Relaxed surfaces of Be3CrO6 (P-421m)

Miller indices refer to the conventional cell with roughly a = 3.9 Å, c = 11.8 Å. A slab's termination, or an adsorbate's site, needn't be the most stable one. Unless it was free, the lattice is the bulk crystal's, which may come from another functional.

A (001) slab (6 Be, 2 Cr and 12 O atoms), relaxed in r2SCAN+rVV10:
20
Lattice="3.8824 0 0 0 3.8824 0 0 0 23.9153" pbc="T T F"
O 2.848 0.907 7.136
O 1.034 2.976 7.136
Cr 1.941 0 8.019
O 1.015 0.926 9.204
O 2.867 2.956 9.204
Be 0 0 10.098
Be 1.941 1.941 10.098
O 2.922 0.981 11.031
O 0.96 2.901 11.031
Be 1.941 0 11.953
Be 0 1.941 11.963
O 0.981 0.96 12.885
O 2.901 2.922 12.885
Be 0 0 13.817
Be 1.941 1.941 13.817
O 2.956 1.015 14.712
O 0.926 2.867 14.712
Cr 0 1.941 15.896
O 0.907 1.034 16.779
O 2.976 2.848 16.779

A (001) slab (12 Be, 4 Cr and 24 O atoms), relaxed in r2SCAN+rVV10 with the first 26 atoms held:
40
Lattice="3.8824 0 0 0 3.8824 0 0 0 35.8338" pbc="T T F"
O 2.922 0.981 11.031
O 0.96 2.901 11.031
Be 1.941 0 11.953
Be 0 1.941 11.963
O 0.981 0.96 12.884
O 2.901 2.922 12.884
Be 0 0 13.817
Be 1.941 1.941 13.817
O 2.956 1.014 14.711
O 0.927 2.868 14.711
Cr 0 1.941 15.894
O 0.908 1.033 16.775
O 2.974 2.849 16.775
O 2.849 0.908 19.058
O 1.033 2.974 19.058
Cr 1.941 0 19.94
O 1.014 0.927 21.123
O 2.868 2.956 21.123
Be 0 0 22.017
Be 1.941 1.941 22.017
O 2.922 0.981 22.949
O 0.96 2.901 22.949
Be 1.941 0 23.871
Be 0 1.941 23.881
O 0.981 0.96 24.803
O 2.901 2.922 24.803
O 2.848 0.907 7.136
O 1.034 2.976 7.136
Cr 1.941 0 8.019
O 1.015 0.926 9.204
O 2.867 2.956 9.204
Be 0 0 10.098
Be 1.941 1.941 10.098
Be 0 0 25.736
Be 1.941 1.941 25.736
O 2.956 1.015 26.63
O 0.926 2.867 26.63
Cr 0 1.941 27.815
O 0.907 1.034 28.698
O 2.976 2.848 28.698
